Relaxed structures from a DFT study of these cases:
- a regular Si-Si bond with added 2 H near the interface of nitrided SiO2 on Si(001)
- a regular Si-Si bond near the interface of nitrided SiO2 on Si(001)

They can include metastable forms and reference structures, such as a clean host or a free molecule. Learned potentials proposed many of the starting structures, and made any amorphous part.

A periodic cell (H7N9O79Si169, charge +2), relaxed in r2SCAN:
264
Lattice="12.1738 0 0 0 12.1738 0 0.1774 0.0424 29.7856" pbc="T T T"
O 0.744 5.774 0.129
O 4.862 9.848 0.172
O 7.215 2.595 0.305
Si 10.697 11.718 0.337
Si 1.612 0.291 0.369
Si 4.032 5.386 0.549
Si 8.765 3.048 0.558
O 1.285 3.415 0.644
Si 10.761 7.882 0.597
Si 6.361 10.363 0.612
Si 5.781 1.917 0.666
Si 8.481 7.004 0.736
Si 3.416 9.285 0.728
Si 0.073 6.343 1.554
Si 9.791 1.259 1.734
Si 1.41 2.212 1.746
Si 10.943 9.875 1.813
Si 4.852 3.668 1.9
Si 8.609 4.967 1.882
Si 3.755 7.292 1.873
Si 7.347 8.649 1.916
Si 6.105 0.039 1.999
Si 2.418 10.942 1.971
Si 11.642 1.843 3.099
Si 10.557 5.443 3.086
Si 1.837 6.757 3.12
Si 8.026 0.618 3.216
Si 3.078 2.972 3.249
Si 6.736 4.325 3.194
Si 5.553 7.92 3.244
Si 0.595 10.304 3.247
Si 9.166 9.289 3.251
Si 4.242 11.645 3.299
Si 9.856 7.328 4.444
Si 0.034 0.028 4.529
Si 7.377 2.477 4.529
Si 11.053 3.651 4.517
Si 2.428 4.886 4.482
Si 6.146 6.106 4.598
Si 1.251 8.507 4.585
Si 4.896 9.762 4.569
Si 3.701 1.249 4.687
Si 8.577 11.032 4.662
Si 1.836 0.623 5.95
Si 5.574 1.863 5.946
Si 9.206 3.082 5.885
Si 0.66 4.28 5.907
Si 4.268 5.49 5.878
Si 8.025 6.723 5.864
Si 11.601 7.919 5.917
Si 3.085 9.136 5.926
Si 6.721 10.381 5.938
Si 10.428 11.616 5.959
Si 7.373 8.534 7.25
Si 6.137 0.025 7.303
Si 9.801 1.271 7.282
Si 1.259 2.471 7.287
Si 4.915 3.693 7.272
Si 8.6 4.909 7.256
Si 0.046 6.102 7.274
Si 3.691 7.303 7.273
Si 11.018 9.754 7.282
Si 2.47 10.96 7.284
Si 7.98 0.63 8.631
Si 11.616 1.871 8.649
Si 3.091 3.072 8.639
Si 6.752 4.316 8.615
Si 10.406 5.515 8.641
Si 1.869 6.707 8.644
Si 5.537 7.916 8.611
Si 9.181 9.151 8.629
Si 4.298 11.582 8.638
Si 0.667 10.339 8.653
Si 12.232 0.016 9.972
Si 3.681 1.236 9.985
Si 7.362 2.469 9.955
Si 11.028 3.705 9.997
Si 2.506 4.901 10.02
Si 6.149 6.125 10.012
Si 9.786 7.335 10.01
Si 1.261 8.515 10.028
Si 4.901 9.736 9.98
Si 8.573 10.97 9.989
Si 5.524 1.862 11.293
Si 9.188 3.096 11.31
Si 6.731 10.348 11.325
Si 10.419 11.568 11.323
Si 1.866 0.604 11.357
Si 0.678 4.287 11.372
Si 4.328 5.543 11.396
Si 7.97 6.725 11.386
Si 11.6 7.93 11.393
Si 3.088 9.123 11.383
Si 9.833 1.26 12.607
Si 6.066 12.185 12.622
Si 1.318 2.448 12.705
Si 4.979 3.682 12.68
Si 8.581 4.874 12.728
Si 12.224 6.096 12.744
Si 7.335 8.554 12.738
Si 10.999 9.778 12.746
Si 2.427 10.939 12.735
Si 3.713 7.355 12.818
Si 7.946 0.676 13.835
Si 11.648 1.802 14.025
Si 3.184 3.063 14.024
Si 4.262 11.561 14.036
Si 6.766 4.281 14.106
Si 10.409 5.429 14.098
Si 1.836 6.722 14.136
Si 9.164 9.175 14.082
Si 5.565 7.981 14.192
Si 0.621 10.333 14.174
Si 7.357 2.371 15.35
Si 8.49 11.126 15.277
Si 3.751 1.233 15.379
Si 2.523 4.844 15.383
Si 9.786 7.284 15.374
Si 12.242 0.039 15.508
Si 11.074 3.59 15.46
Si 6.156 6.063 15.509
Si 4.942 9.879 15.543
Si 1.206 8.51 15.58
Si 9.384 2.36 16.509
Si 5.735 1.284 16.643
Si 10.139 12.188 16.573
Si 0.891 3.864 16.732
Si 4.169 5.82 16.746
Si 7.93 6.991 16.727
Si 6.584 11.227 16.689
Si 1.886 0.922 16.761
Si 3.186 8.886 16.815
Si 11.416 8.016 16.868
H 10.883 9.405 16.915
O 7.294 8.527 17.042
O 3.707 7.356 17.058
O 1.382 2.397 17.306
H 9.496 10.311 17.696
H 5.586 1.836 18.017
O 0.664 4.854 18.008
O 2.341 12.158 18.032
O 9.061 3.271 18.136
H 9.516 4.132 18.154
O 4.238 5.163 18.244
N 9.863 11.133 18.184
O 0.421 10.492 18.374
N 7.132 10.807 18.387
Si 7.002 9.087 18.549
N 2.999 9.483 18.458
Si 1.969 10.8 18.837
Si 8.398 6.698 19.04
O 5.54 8.683 19.033
Si 8.37 11.673 19.147
O 8.306 1.135 19.186
Si 11.215 7.437 19.23
Si 11.245 10.512 19.238
O 7.165 5.79 19.537
O 8.111 8.286 19.453
Si 8.378 2.7 19.622
Si 0.841 5.198 19.579
Si 4.043 8.725 19.632
N 9.949 6.17 19.661
Si 3.803 5.582 19.755
O 0.436 6.772 19.752
O 6.9 3.264 19.918
O 3.678 7.183 19.976
O 2.343 4.945 20.091
N 10.986 8.994 20.057
O 11.216 11.776 20.254
O 11.876 4.345 20.358
O 1.93 11.013 20.437
Si 6.539 4.732 20.583
O 4.947 4.921 20.698
O 8.692 11.218 20.654
N 9.406 3.311 20.839
Si 10.375 4.826 20.783
O 4.045 9.639 20.97
Si 10.071 11.707 21.416
Si 2.916 10.586 21.662
Si 10.768 9.007 21.813
O 7.352 4.992 21.952
O 9.858 0.928 22.092
O 9.442 8.213 22.247
O 10.463 5.373 22.308
O 3.474 11.961 22.287
Si 9.317 2.411 22.382
O 10.551 10.526 22.364
O 12.07 8.469 22.589
O 2.185 9.704 22.78
O 7.842 2.236 23.038
O 5.841 0.517 23.079
O 10.394 3.033 23.379
Si 7.055 5.648 23.415
O 5.46 5.532 23.477
O 7.452 7.213 23.531
Si 4.299 0.332 23.561
O 0.424 4.474 23.621
Si 10.995 4.517 23.602
Si 0.971 9.103 23.643
Si 8.752 8.169 23.737
Si 6.973 1.224 24.006
O 2.904 5.243 23.997
O 3.852 1.787 24.148
O 8.409 9.659 24.288
O 7.811 4.774 24.542
O 7.93 0.075 24.557
Si 4.373 5.438 24.646
O 1.441 7.906 24.607
O 0.367 10.276 24.554
Si 1.587 4.65 24.728
H 9.682 7.528 24.658
O 4.141 11.402 24.73
O 10.374 5.047 24.981
O 10.298 11.452 25.061
O 6.177 1.957 25.242
Si 8.744 11 25.16
Si 4.617 2.466 25.445
O 1.88 3.294 25.544
O 4.667 4.088 25.491
O 4.506 6.802 25.498
Si 8.963 4.631 25.686
Si 11.664 10.919 25.74
O 1.115 5.656 25.877
O 5.35 9.399 25.879
Si 0.9 7.227 25.979
Si 4.346 10.659 26.14
O 11.499 7.438 26.22
O 9.041 3.122 26.256
Si 5.252 7.876 26.463
O 0.359 12.05 26.488
O 2.965 10.01 26.706
O 8.374 10.761 26.707
O 6.731 7.364 26.78
N 3.764 2.047 26.898
O 8.673 5.631 26.892
O 11.244 9.877 26.889
Si 2.28 2.933 27.079
O 9.206 8.182 27.226
O 4.847 11.754 27.24
O 1.685 7.792 27.253
Si 10.801 8.398 27.315
O 10.786 1.467 27.465
Si 8.125 7.015 27.496
Si 9.387 2.249 27.593
O 1.138 2.025 27.73
Si 2.859 8.755 27.741
Si 12.238 0.839 27.763
H 7.256 1.339 27.837
O 4.288 7.971 27.763
N 8.222 1.037 27.862
Si 4.205 0.848 28.049
O 2.333 4.247 28.049
Si 8.441 11.539 28.131
O 9.54 3.303 28.832
O 11.327 8.093 28.796
O 9.862 11.316 28.901
O 2.941 0.416 28.968
O 5.346 1.481 29.006
O 7.291 10.834 29.022
O 7.907 6.832 29.07
H 5.119 5.626 29.174
O 2.555 9.209 29.246
N 0.209 0.105 29.345
Si 2.089 4.703 29.605

A periodic cell (H7N9O79Si169, charge +2), relaxed in r2SCAN:
264
Lattice="12.1738 0 0 0 12.1738 0 0.1774 0.0424 29.7856" pbc="T T T"
O 0.745 5.769 0.126
O 4.864 9.843 0.17
O 7.218 2.589 0.305
Si 10.7 11.712 0.333
Si 1.615 0.285 0.366
Si 4.032 5.38 0.547
Si 8.767 3.043 0.557
O 1.283 3.41 0.643
Si 10.762 7.877 0.594
Si 6.362 10.358 0.611
Si 5.784 1.913 0.665
Si 8.482 6.998 0.735
Si 3.417 9.28 0.724
Si 0.073 6.338 1.552
Si 9.793 1.252 1.732
Si 1.411 2.206 1.744
Si 10.943 9.87 1.812
Si 4.853 3.663 1.898
Si 8.61 4.961 1.881
Si 3.755 7.288 1.87
Si 7.347 8.644 1.914
Si 6.105 0.033 1.999
Si 2.419 10.936 1.969
Si 11.642 1.836 3.097
Si 10.558 5.438 3.085
Si 1.837 6.753 3.118
Si 8.027 0.612 3.214
Si 3.078 2.967 3.247
Si 6.737 4.32 3.192
Si 5.552 7.914 3.242
Si 9.166 9.283 3.249
Si 0.595 10.299 3.246
Si 4.242 11.64 3.298
Si 9.855 7.322 4.443
Si 0.033 0.022 4.527
Si 7.376 2.471 4.527
Si 11.052 3.645 4.516
Si 2.427 4.88 4.479
Si 6.145 6.101 4.596
Si 1.251 8.501 4.584
Si 4.895 9.757 4.567
Si 3.699 1.244 4.685
Si 8.576 11.026 4.66
Si 1.834 0.617 5.949
Si 5.572 1.858 5.943
Si 9.204 3.076 5.883
Si 0.659 4.274 5.905
Si 4.266 5.484 5.875
Si 8.024 6.718 5.862
Si 11.6 7.913 5.916
Si 3.084 9.132 5.925
Si 6.72 10.376 5.936
Si 10.427 11.611 5.958
Si 7.371 8.529 7.248
Si 6.136 0.02 7.301
Si 9.799 1.266 7.28
Si 1.257 2.466 7.286
Si 4.913 3.687 7.269
Si 8.597 4.904 7.254
Si 0.043 6.095 7.273
Si 3.689 7.298 7.271
Si 11.017 9.749 7.28
Si 2.468 10.955 7.283
Si 7.978 0.626 8.629
Si 11.613 1.867 8.648
Si 3.09 3.066 8.637
Si 6.748 4.31 8.612
Si 10.403 5.508 8.64
Si 1.868 6.701 8.642
Si 5.535 7.911 8.609
Si 9.179 9.146 8.627
Si 4.296 11.579 8.636
Si 0.665 10.334 8.652
Si 3.681 1.233 9.985
Si 7.36 2.465 9.954
Si 11.023 3.699 9.999
Si 2.502 4.895 10.017
Si 6.144 6.118 10.009
Si 9.784 7.329 10.008
Si 1.257 8.509 10.025
Si 4.898 9.732 9.976
Si 8.572 10.966 9.986
Si 12.228 12.185 9.97
Si 5.524 1.862 11.296
Si 9.183 3.088 11.313
Si 6.727 10.345 11.319
Si 10.416 11.563 11.322
Si 1.864 0.604 11.352
Si 0.675 4.282 11.37
Si 4.323 5.537 11.394
Si 7.966 6.716 11.38
Si 11.597 7.924 11.392
Si 3.084 9.119 11.379
Si 9.833 1.253 12.611
Si 6.071 12.183 12.621
Si 1.311 2.443 12.704
Si 4.981 3.682 12.686
Si 8.579 4.87 12.729
Si 12.219 6.089 12.744
Si 7.33 8.546 12.725
Si 10.997 9.773 12.743
Si 2.416 10.934 12.727
Si 3.7 7.348 12.815
Si 7.949 0.66 13.846
Si 11.649 1.793 14.028
Si 3.177 3.065 14.02
Si 4.254 11.568 14.02
Si 6.769 4.285 14.115
Si 10.408 5.416 14.101
Si 1.824 6.723 14.141
Si 9.158 9.155 14.068
Si 5.56 7.969 14.175
Si 0.615 10.339 14.176
Si 8.534 11.102 15.28
Si 3.731 1.23 15.373
Si 7.378 2.373 15.352
Si 2.518 4.845 15.385
Si 9.798 7.28 15.367
Si 12.212 0.031 15.516
Si 11.068 3.576 15.463
Si 6.16 6.076 15.52
Si 4.905 9.86 15.513
Si 1.179 8.512 15.584
Si 9.404 2.309 16.516
Si 5.728 1.292 16.614
Si 6.568 11.235 16.555
Si 0.885 3.861 16.732
Si 4.166 5.824 16.744
Si 7.949 7.012 16.725
Si 10.137 12.1 16.653
Si 1.863 0.913 16.756
Si 3.159 8.882 16.814
Si 11.386 8.058 16.875
H 10.789 9.421 16.95
O 7.345 8.579 17.046
O 3.708 7.363 17.064
O 1.378 2.394 17.302
H 5.592 1.758 18.022
O 0.667 4.853 18.008
O 2.329 12.153 18.027
O 9.07 3.272 18.137
H 9.557 4.114 18.149
O 4.239 5.166 18.242
N 9.929 11.286 18.224
O 0.402 10.48 18.374
N 2.985 9.489 18.454
N 7.106 10.871 18.463
Si 7.035 9.059 18.555
Si 1.938 10.8 18.835
Si 8.403 6.691 19.043
O 5.542 8.797 19.017
H 6.305 11.197 19.014
Si 8.555 11.736 19.12
O 8.243 1.165 19.202
Si 11.203 7.46 19.226
Si 11.198 10.546 19.213
O 7.142 5.815 19.528
O 8.103 8.277 19.485
Si 8.377 2.725 19.623
Si 0.837 5.217 19.575
Si 4.036 8.749 19.624
N 9.945 6.166 19.663
O 0.427 6.789 19.738
Si 3.809 5.594 19.752
O 6.9 3.294 19.912
O 3.73 7.2 19.963
N 10.952 9.002 20.048
O 2.342 4.983 20.091
O 11.882 4.358 20.361
O 1.936 11.022 20.432
O 11.314 11.707 20.359
Si 6.535 4.753 20.583
O 8.742 11.254 20.643
O 4.943 4.93 20.703
N 9.412 3.312 20.845
Si 10.379 4.829 20.788
O 4.052 9.663 20.962
Si 10.118 11.694 21.456
Si 2.908 10.595 21.661
Si 10.749 8.998 21.803
O 7.36 5.013 21.944
O 9.902 0.927 22.115
O 9.437 8.179 22.247
O 10.468 5.376 22.313
O 3.469 11.968 22.288
Si 9.333 2.403 22.384
O 10.494 10.489 22.419
O 12.068 8.47 22.567
O 2.184 9.701 22.773
O 7.852 2.22 23.027
O 5.839 0.518 23.068
O 10.393 3.04 23.388
Si 7.061 5.644 23.417
O 5.467 5.514 23.477
Si 4.299 0.336 23.561
O 0.428 4.477 23.623
Si 10.999 4.521 23.606
O 7.448 7.209 23.552
Si 0.96 9.101 23.627
Si 8.757 8.157 23.742
Si 6.977 1.217 23.997
O 2.911 5.234 23.994
O 3.855 1.791 24.148
O 8.409 9.645 24.296
O 7.922 0.059 24.55
O 7.823 4.761 24.533
O 0.361 10.276 24.541
Si 4.378 5.432 24.645
O 1.428 7.903 24.594
Si 1.593 4.648 24.728
H 9.689 7.518 24.661
O 4.147 11.404 24.728
O 10.381 5.049 24.988
O 10.293 11.454 25.068
O 6.183 1.954 25.234
Si 8.742 10.991 25.16
Si 4.624 2.464 25.445
O 1.883 3.291 25.543
O 4.672 4.086 25.497
O 4.512 6.8 25.489
Si 8.969 4.625 25.685
Si 11.663 10.915 25.734
O 1.131 5.657 25.877
O 5.351 9.397 25.874
Si 0.899 7.226 25.972
Si 4.351 10.659 26.138
O 11.498 7.424 26.221
O 9.048 3.117 26.255
Si 5.253 7.874 26.458
O 0.361 12.041 26.485
O 2.968 10.014 26.703
O 8.37 10.755 26.707
O 6.729 7.363 26.783
N 3.769 2.042 26.896
O 8.665 5.624 26.889
O 11.245 9.866 26.879
Si 2.283 2.927 27.077
O 1.682 7.801 27.242
O 9.207 8.175 27.226
O 4.855 11.751 27.238
Si 10.802 8.39 27.312
O 10.791 1.463 27.465
Si 8.124 7.01 27.495
Si 9.392 2.244 27.592
O 1.144 2.015 27.727
Si 2.859 8.757 27.735
Si 12.242 0.831 27.76
H 7.261 1.336 27.837
O 4.285 7.969 27.755
N 8.227 1.032 27.862
Si 4.21 0.844 28.048
O 2.334 4.239 28.049
Si 8.443 11.535 28.13
O 9.543 3.298 28.832
O 11.329 8.092 28.794
O 9.867 11.309 28.896
O 2.946 0.41 28.967
O 5.35 1.477 29.005
O 7.295 10.832 29.024
O 7.908 6.824 29.069
H 5.117 5.622 29.172
O 2.557 9.207 29.241
N 0.212 0.098 29.342
Si 2.089 4.697 29.604

A periodic cell (H7N9O79Si169, charge +2), relaxed in r2SCAN:
264
Lattice="12.1738 0 0 0 12.1738 0 0.1774 0.0424 29.7856" pbc="T T T"
O 0.748 5.769 0.129
O 4.866 9.844 0.17
O 7.221 2.589 0.305
Si 10.702 11.713 0.336
Si 1.617 0.285 0.37
Si 8.77 3.044 0.56
O 1.289 3.41 0.645
Si 4.036 5.381 0.55
Si 10.765 7.878 0.598
Si 6.364 10.36 0.612
Si 5.787 1.912 0.667
Si 8.485 6.999 0.737
Si 3.42 9.28 0.727
Si 0.076 6.338 1.555
Si 9.795 1.253 1.735
Si 1.414 2.206 1.747
Si 10.946 9.87 1.815
Si 4.856 3.662 1.901
Si 8.613 4.962 1.884
Si 3.759 7.288 1.874
Si 7.35 8.645 1.915
Si 6.108 0.034 2.002
Si 2.422 10.935 1.972
Si 11.646 1.836 3.1
Si 10.561 5.438 3.088
Si 1.841 6.752 3.121
Si 8.03 0.612 3.217
Si 3.082 2.966 3.249
Si 6.74 4.319 3.195
Si 5.557 7.914 3.245
Si 0.598 10.298 3.248
Si 9.169 9.283 3.252
Si 4.245 11.639 3.301
Si 9.858 7.322 4.446
Si 0.037 0.021 4.53
Si 7.381 2.471 4.53
Si 11.056 3.645 4.519
Si 2.432 4.879 4.482
Si 6.15 6.1 4.599
Si 1.254 8.5 4.587
Si 4.899 9.756 4.57
Si 3.703 1.243 4.688
Si 8.58 11.025 4.663
Si 5.577 1.856 5.946
Si 9.209 3.075 5.886
Si 0.664 4.273 5.909
Si 4.271 5.483 5.878
Si 8.028 6.717 5.867
Si 11.603 7.911 5.919
Si 3.088 9.13 5.927
Si 6.724 10.374 5.939
Si 1.838 0.616 5.951
Si 10.432 11.609 5.961
Si 6.141 0.018 7.304
Si 9.804 1.265 7.283
Si 1.261 2.464 7.288
Si 4.918 3.685 7.272
Si 8.603 4.902 7.259
Si 0.048 6.094 7.277
Si 3.694 7.296 7.274
Si 7.376 8.528 7.253
Si 11.021 9.747 7.284
Si 2.473 10.953 7.284
Si 7.983 0.624 8.633
Si 3.095 3.063 8.638
Si 6.754 4.307 8.616
Si 10.41 5.505 8.646
Si 1.873 6.7 8.645
Si 5.539 7.908 8.614
Si 9.184 9.143 8.633
Si 4.301 11.576 8.638
Si 11.618 1.865 8.651
Si 0.67 10.332 8.655
Si 3.686 1.228 9.985
Si 7.368 2.463 9.957
Si 11.029 3.695 10.006
Si 2.506 4.89 10.017
Si 6.15 6.115 10.014
Si 9.79 7.327 10.013
Si 1.264 8.508 10.028
Si 4.902 9.73 9.981
Si 8.577 10.964 9.991
Si 0.059 12.183 9.972
Si 5.529 1.855 11.294
Si 9.189 3.085 11.321
Si 6.732 10.341 11.324
Si 10.422 11.562 11.326
Si 1.869 0.604 11.354
Si 0.684 4.277 11.376
Si 4.326 5.53 11.393
Si 7.973 6.709 11.387
Si 11.605 7.92 11.395
Si 3.089 9.12 11.386
Si 9.844 1.251 12.618
Si 6.082 12.183 12.624
Si 1.315 2.436 12.713
Si 4.986 3.673 12.682
Si 8.587 4.866 12.741
Si 12.222 6.084 12.747
Si 7.339 8.543 12.729
Si 11.007 9.771 12.744
Si 2.414 10.938 12.733
Si 3.7 7.34 12.812
Si 7.958 0.656 13.852
Si 11.652 1.807 14.04
Si 3.187 3.065 14.023
Si 4.259 11.57 14.021
Si 6.768 4.263 14.114
Si 10.421 5.405 14.113
Si 1.826 6.72 14.143
Si 9.173 9.147 14.069
Si 5.565 7.946 14.167
Si 0.613 10.348 14.189
Si 8.567 11.098 15.277
Si 3.72 1.228 15.387
Si 7.428 2.374 15.36
Si 2.522 4.842 15.385
Si 9.81 7.275 15.369
Si 12.198 0.042 15.53
Si 11.064 3.57 15.484
Si 6.162 6.051 15.516
Si 4.891 9.833 15.489
Si 1.171 8.511 15.586
Si 6.573 11.183 16.495
Si 5.762 1.25 16.566
Si 9.392 2.408 16.649
Si 0.881 3.872 16.73
Si 4.167 5.821 16.744
Si 7.961 6.968 16.714
Si 10.111 12.18 16.663
Si 1.85 0.923 16.772
Si 3.15 8.874 16.812
Si 11.381 8.069 16.889
O 7.314 8.528 17.02
H 10.785 9.435 16.962
O 3.708 7.36 17.069
O 1.381 2.408 17.315
H 5.686 1.63 18.037
O 0.704 4.889 17.993
O 2.334 12.165 18.04
O 9.07 3.166 18.138
O 4.245 5.167 18.246
N 9.914 11.323 18.244
O 0.398 10.505 18.372
Si 7.013 8.994 18.529
N 2.982 9.492 18.451
N 7.079 10.808 18.458
H 7.038 1.241 18.801
Si 1.939 10.806 18.836
Si 8.435 6.673 19.028
O 5.529 8.752 19.017
H 6.26 11.101 19
Si 8.514 11.626 19.116
O 7.939 1.113 19.219
Si 11.21 7.471 19.241
Si 11.204 10.563 19.221
O 7.155 5.838 19.543
O 8.119 8.271 19.453
Si 8.417 2.85 19.559
Si 0.846 5.229 19.564
Si 4.021 8.738 19.622
N 9.964 6.21 19.696
O 0.441 6.803 19.745
Si 3.804 5.592 19.753
O 6.909 3.319 19.892
O 3.702 7.197 19.971
O 2.345 4.974 20.096
N 10.958 9.027 20.055
O 11.897 4.358 20.341
O 1.931 11.015 20.435
O 11.314 11.729 20.364
Si 6.538 4.774 20.585
O 4.946 4.94 20.706
O 8.729 11.294 20.661
N 9.414 3.32 20.843
Si 10.399 4.84 20.76
O 4.054 9.664 20.954
Si 10.127 11.716 21.466
Si 2.908 10.59 21.662
Si 10.748 9.012 21.808
O 7.358 5.007 21.952
O 9.893 0.948 22.109
O 9.433 8.197 22.249
O 10.482 5.371 22.296
O 3.47 11.963 22.287
Si 9.314 2.421 22.382
O 10.491 10.505 22.422
O 12.064 8.483 22.573
O 2.191 9.692 22.774
O 7.833 2.225 23.019
O 5.836 0.51 23.071
O 10.372 3.049 23.394
Si 7.061 5.647 23.423
O 5.466 5.522 23.48
Si 4.296 0.329 23.565
O 0.427 4.461 23.622
Si 10.998 4.524 23.597
O 7.451 7.211 23.552
Si 0.962 9.104 23.633
Si 8.756 8.165 23.744
Si 6.973 1.217 23.997
O 2.909 5.235 23.997
O 3.853 1.785 24.15
O 8.406 9.652 24.299
O 7.931 0.068 24.544
O 7.821 4.763 24.539
O 0.369 10.287 24.542
Si 4.376 5.433 24.647
O 1.424 7.905 24.599
Si 1.59 4.644 24.728
H 9.693 7.529 24.661
O 4.141 11.396 24.73
O 10.381 5.064 24.975
O 10.297 11.456 25.069
O 6.18 1.95 25.235
Si 8.744 10.997 25.161
Si 4.621 2.462 25.447
O 1.887 3.29 25.546
O 4.672 4.083 25.494
O 4.51 6.798 25.496
Si 8.976 4.633 25.683
Si 11.668 10.919 25.737
O 1.12 5.654 25.873
O 5.35 9.395 25.877
Si 0.896 7.223 25.976
Si 4.348 10.655 26.141
O 11.496 7.426 26.228
O 9.059 3.126 26.256
Si 5.254 7.872 26.463
O 0.364 12.046 26.488
O 2.966 10.008 26.707
O 8.37 10.765 26.707
O 6.732 7.363 26.785
N 3.77 2.042 26.899
O 8.677 5.634 26.887
O 11.251 9.869 26.879
Si 2.286 2.93 27.082
O 1.686 7.791 27.246
O 9.207 8.185 27.232
O 4.852 11.75 27.238
Si 10.803 8.395 27.317
O 10.794 1.466 27.468
Si 8.128 7.014 27.498
Si 9.397 2.251 27.594
O 1.147 2.019 27.732
Si 2.859 8.751 27.74
Si 12.245 0.835 27.765
H 7.264 1.345 27.842
O 4.288 7.967 27.761
N 8.23 1.04 27.86
Si 4.211 0.843 28.051
O 2.338 4.243 28.05
Si 8.445 11.542 28.132
O 9.546 3.303 28.835
O 11.331 8.098 28.798
O 9.868 11.313 28.897
O 2.948 0.41 28.969
O 5.353 1.475 29.007
O 7.296 10.84 29.025
O 7.912 6.824 29.071
H 5.121 5.622 29.175
O 2.558 9.203 29.246
N 0.215 0.099 29.345
Si 2.093 4.699 29.607
